Relaxed crystal structures

Zn4SeS3 (P3m1), relaxed in r2SCAN+rVV10:
{"group": "P3m1", "cell": {"a": 3.838, "c": 12.615}, "sites": [["Zn", "1b", "1/3", "2/3", 0], ["Se", "1b", "1/3", "2/3", 0.1937], ["Zn", "1c", "2/3", "1/3", 0.2667], ["S", "1c", "2/3", "1/3", 0.4506], ["Zn", "1b", "1/3", "2/3", 0.5106], ["S", "1b", "1/3", "2/3", 0.6954], ["Zn", "1c", "2/3", "1/3", 0.7556], ["S", "1c", "2/3", "1/3", 0.9404]]}

ZnS (Pnnm), relaxed in r2SCAN+rVV10:
{"group": "Pnnm", "cell": {"a": 6.588, "b": 6.402, "c": 3.828}, "sites": [["Zn", "4g", 0.3114, 0.6586, 0], ["S", "4g", 0.332, 0.2915, 0]]}

Zn8SeS7 (Pm), relaxed in r2SCAN+rVV10:
{"group": "Pm", "cell": {"a": 13.212, "b": 3.814, "c": 12.529, "beta": 90.01}, "sites": [["Zn", "1a", 0, 0, 0.994], ["Zn", "1b", 0.2503, 0.5, 0.9938], ["Zn", "1a", 0.5, 0, 0.0021], ["Zn", "1b", 0.7497, 0.5, 0.0023], ["Se", "1a", -0.0033, 0, 0.188], ["Se", "1b", 0.2526, 0.5, 0.1879], ["S", "1a", 0.5034, 0, 0.1888], ["S", "1b", 0.7472, 0.5, 0.1889], ["Zn", "1b", 0.0836, 0.5, 0.26], ["Zn", "1a", 0.3413, 0, 0.2575], ["Zn", "1b", 0.5831, 0.5, 0.2529], ["Zn", "1a", 0.8255, 0, 0.2551], ["S", "1b", 0.0834, 0.5, 0.4443], ["S", "1a", 0.335, 0, 0.4425], ["S", "1b", 0.5831, 0.5, 0.4395], ["S", "1a", 0.8315, 0, 0.441], ["Zn", "1a", -0.0017, 0, 0.5029], ["Zn", "1b", 0.2511, 0.5, 0.5031], ["Zn", "1a", 0.5015, 0, 0.5038], ["Zn", "1b", 0.7488, 0.5, 0.5036], ["S", "1a", -0.0015, 0, 0.6889], ["S", "1b", 0.2506, 0.5, 0.6889], ["S", "1a", 0.5013, 0, 0.6897], ["S", "1b", 0.7493, 0.5, 0.6897], ["Zn", "1b", 0.0832, 0.5, 0.7482], ["Zn", "1a", 0.3345, 0, 0.7499], ["Zn", "1b", 0.5834, 0.5, 0.7534], ["Zn", "1a", 0.8321, 0, 0.7518], ["S", "1b", 0.0835, 0.5, 0.9339], ["S", "1a", 0.3349, 0, 0.9356], ["S", "1b", 0.5831, 0.5, 0.9396], ["S", "1a", 0.8318, 0, 0.938]]}

Zn8SeS7 (Pmn21), relaxed in r2SCAN+rVV10:
{"group": "Pmn2_1", "cell": {"a": 3.814, "b": 26.435, "c": 6.262}, "sites": [["Zn", "2a", 0, 0.0251, 0.979], ["Se", "2a", 0, 0.0233, 0.3636], ["Zn", "2a", 0, 0.1097, 0.497], ["S", "2a", 0, 0.1087, 0.8678], ["Zn", "2a", 0, 0.2733, -0.005], ["S", "2a", 0, 0.2733, 0.3681], ["Zn", "2a", 0, 0.356, 0.4951], ["S", "2a", 0, 0.3561, 0.8682], ["Zn", "2a", 0, 0.5205, -0.0049], ["S", "2a", 0, 0.5203, 0.3681], ["Zn", "2a", 0, 0.6031, 0.4951], ["S", "2a", 0, 0.6032, 0.8681], ["Zn", "2a", 0, 0.7674, -0.0049], ["S", "2a", 0, 0.7677, 0.3682], ["Zn", "2a", 0, 0.8505, 0.4956], ["S", "2a", 0, 0.85, 0.868]]}

ZnS (Pa-3), relaxed in r2SCAN+rVV10:
{"group": "Pa-3", "cell": {"a": 6.591}, "sites": [["Zn", "8c", 0.3456, 0.3456, 0.3456], ["S", "8c", 0.1446, 0.1446, 0.1446]]}

ZnSe (Pm-3n), relaxed in r2SCAN+rVV10:
{"group": "Pm-3n", "cell": {"a": 6.956}, "sites": [["Zn", "6c", 0.25, 0, 0.5], ["Se", "6d", 0.25, 0.5, 0]]}

Zn8SeS7 (P3m1), relaxed in r2SCAN+rVV10:
{"group": "P3m1", "cell": {"a": 3.815, "c": 25.06}, "sites": [["Zn", "1b", "1/3", "2/3", 0], ["Se", "1b", "1/3", "2/3", 0.0974], ["Zn", "1c", "2/3", "1/3", 0.1348], ["S", "1c", "2/3", "1/3", 0.2272], ["Zn", "1b", "1/3", "2/3", 0.2579], ["S", "1b", "1/3", "2/3", 0.3509], ["Zn", "1c", "2/3", "1/3", 0.3817], ["S", "1c", "2/3", "1/3", 0.4746], ["Zn", "1b", "1/3", "2/3", 0.5054], ["S", "1b", "1/3", "2/3", 0.5983], ["Zn", "1c", "2/3", "1/3", 0.6291], ["S", "1c", "2/3", "1/3", 0.722], ["Zn", "1b", "1/3", "2/3", 0.7528], ["S", "1b", "1/3", "2/3", 0.8458], ["Zn", "1c", "2/3", "1/3", 0.8765], ["S", "1c", "2/3", "1/3", 0.9695]]}

HgZn7S8 (P3m1), relaxed in r2SCAN+rVV10:
{"group": "P3m1", "cell": {"a": 7.669, "c": 6.299}, "sites": [["Hg", "1a", 0, 0, 0], ["Zn", "3d", 0.501, 0.499, -0.0085], ["Zn", "1c", "2/3", "1/3", 0.4914], ["Zn", "3d", 0.1701, 0.8299, 0.4903], ["S", "1a", 0, 0, 0.3987], ["S", "3d", 0.5009, 0.4991, 0.3621], ["S", "1c", "2/3", "1/3", 0.864], ["S", "3d", 0.1768, 0.8232, 0.8586]]}
